Relaxed structures: I4/mmm In(110) on Fm-3m TaC(100)

8 cells of In(110) on 9 of TaC(100), with [001] along [011]; the film is strained by +1.0% and +0.1% in the plane and −0.9% along its normal. The learned potential PET-MAD placed the film on the substrate, for up to three pairs of terminations. DFT then relaxed up to 6 Å on each side of the interface, with the rest of the substrate held and the rest of the film rigid, and the same atoms of each slab alone.

The interface (C54In40Ta54), relaxed in r2SCAN+rVV10:
148
Lattice="9.4512 0 0 0 9.4512 0 0 0 38.4" pbc="T T F"
C 0.004 0.003 7.667
C 3.154 0.003 7.667
C 6.304 0.003 7.667
C 0.004 3.153 7.667
C 3.154 3.153 7.667
C 6.304 3.153 7.667
C 0.004 6.303 7.667
C 3.154 6.303 7.667
C 6.304 6.303 7.667
Ta 1.579 1.579 7.889
Ta 4.73 1.579 7.889
Ta 7.88 1.579 7.889
Ta 1.579 4.73 7.889
Ta 4.73 4.73 7.889
Ta 7.88 4.73 7.889
Ta 1.579 7.88 7.889
Ta 4.73 7.88 7.889
Ta 7.88 7.88 7.889
C 1.576 1.576 9.947
C 4.726 1.576 9.947
C 7.877 1.576 9.947
C 1.576 4.726 9.947
C 4.726 4.726 9.947
C 7.877 4.726 9.947
C 1.576 7.876 9.947
C 4.726 7.876 9.947
C 7.877 7.876 9.947
Ta 0 0 10.026
Ta 3.151 0 10.026
Ta 6.301 0 10.026
Ta 0 3.15 10.026
Ta 3.151 3.15 10.026
Ta 6.301 3.15 10.026
Ta 0 6.301 10.026
Ta 3.151 6.301 10.026
Ta 6.301 6.301 10.026
C 0 0 12.198
C 3.15 0 12.198
C 6.301 0 12.198
Ta 1.575 1.575 12.198
Ta 4.726 1.575 12.198
Ta 7.876 1.575 12.198
C 0 3.15 12.198
C 3.15 3.15 12.198
C 6.301 3.15 12.198
Ta 1.575 4.726 12.198
Ta 4.726 4.726 12.198
Ta 7.876 4.726 12.198
C 0 6.301 12.198
C 3.15 6.301 12.198
C 6.301 6.301 12.198
Ta 1.575 7.876 12.198
Ta 4.726 7.876 12.198
Ta 7.876 7.876 12.198
Ta 0.009 0.016 14.444
Ta 6.288 0.017 14.445
C 1.583 1.579 14.398
C 4.716 1.582 14.398
C 7.877 1.559 14.396
Ta 6.327 3.144 14.449
Ta 9.425 3.15 14.449
Ta 3.149 3.155 14.449
C 1.58 4.716 14.397
C 4.723 4.718 14.397
C 7.873 4.745 14.399
Ta 0.021 6.285 14.446
Ta 3.148 6.323 14.449
Ta 6.281 6.289 14.445
C 1.558 7.88 14.397
C 4.741 7.876 14.397
C 7.877 7.872 14.404
Ta 3.153 9.423 14.449
Ta 1.542 1.557 16.611
Ta 4.761 1.551 16.61
Ta 7.873 1.61 16.607
Ta 7.88 4.679 16.61
Ta 1.557 4.755 16.609
Ta 4.739 4.754 16.61
Ta 1.617 7.864 16.608
Ta 4.685 7.872 16.607
Ta 7.874 7.886 16.616
C 3.147 0.031 16.663
C 3.151 3.145 16.662
C 0.028 3.152 16.664
C 6.272 3.157 16.663
C 3.152 6.275 16.664
C 6.314 6.306 16.661
C 9.435 6.31 16.661
C 6.307 9.438 16.661
C 9.448 9.44 16.661
Ta 3.15 3.15 18.735
Ta 0.002 -0.001 18.765
Ta 3.15 0.014 18.787
Ta 6.299 -0.001 18.765
Ta 0.014 3.15 18.79
Ta 6.287 3.151 18.789
Ta 0 6.3 18.763
Ta 3.15 6.288 18.791
Ta 6.3 6.3 18.764
C 1.574 1.573 18.892
C 4.726 1.573 18.891
C 7.876 1.576 18.938
C 1.573 4.727 18.892
C 4.728 4.727 18.893
C 7.875 4.726 18.936
C 1.575 7.877 18.936
C 4.725 7.876 18.936
C 7.876 7.875 18.869
In 7.872 0.816 21.489
In 7.873 5.527 21.496
In 0.773 7.899 21.499
In 5.518 7.899 21.497
In 3.145 0.84 21.707
In 0.82 3.172 21.71
In 5.473 3.174 21.707
In 3.146 5.521 21.716
In 0.781 0.809 23.918
In 5.52 0.809 23.916
In 3.154 3.184 23.937
In 7.876 3.175 23.873
In 0.78 5.547 23.915
In 5.522 5.548 23.914
In 3.149 7.906 23.877
In 7.873 7.902 23.924
In 3.168 0.828 26.148
In 7.893 0.828 26.148
In 0.805 3.19 26.148
In 5.531 3.19 26.148
In 3.168 5.553 26.148
In 7.893 5.553 26.148
In 0.805 7.916 26.148
In 5.531 7.916 26.148
In 0.806 0.822 28.462
In 5.532 0.822 28.462
In 3.169 3.185 28.462
In 7.894 3.185 28.462
In 0.806 5.548 28.462
In 5.532 5.548 28.462
In 3.169 7.911 28.462
In 7.894 7.911 28.462
In 3.169 0.826 30.777
In 7.895 0.826 30.777
In 0.806 3.189 30.777
In 5.532 3.189 30.777
In 3.169 5.552 30.777
In 7.895 5.552 30.777
In 0.806 7.915 30.777
In 5.532 7.915 30.777

The strained slab of I4/mmm In(110) alone (In40), relaxed in r2SCAN+rVV10:
40
Lattice="9.4512 0 0 0 9.4512 0 0 0 22.4" pbc="T T F"
In 3.134 0.826 6.562
In 7.86 0.83 6.57
In 0.768 3.193 6.563
In 5.498 3.193 6.562
In 3.131 5.561 6.561
In 7.859 5.557 6.569
In 0.769 7.92 6.57
In 5.499 7.919 6.568
In 0.778 0.827 8.931
In 5.5 0.829 8.931
In 3.138 3.188 8.924
In 7.864 3.19 8.931
In 0.778 5.55 8.931
In 5.497 5.549 8.929
In 3.139 7.915 8.931
In 7.863 7.913 8.932
In 3.158 0.832 11.207
In 7.884 0.832 11.207
In 0.795 3.195 11.207
In 5.521 3.195 11.207
In 3.158 5.558 11.207
In 7.884 5.558 11.207
In 0.795 7.92 11.207
In 5.521 7.92 11.207
In 0.796 0.827 13.521
In 5.522 0.827 13.521
In 3.159 3.19 13.521
In 7.885 3.19 13.521
In 0.796 5.552 13.521
In 5.522 5.552 13.521
In 3.159 7.915 13.521
In 7.885 7.915 13.521
In 3.159 0.831 15.835
In 7.885 0.831 15.835
In 0.797 3.194 15.835
In 5.522 3.194 15.835
In 3.159 5.556 15.835
In 7.885 5.556 15.835
In 0.797 7.919 15.835
In 5.522 7.919 15.835
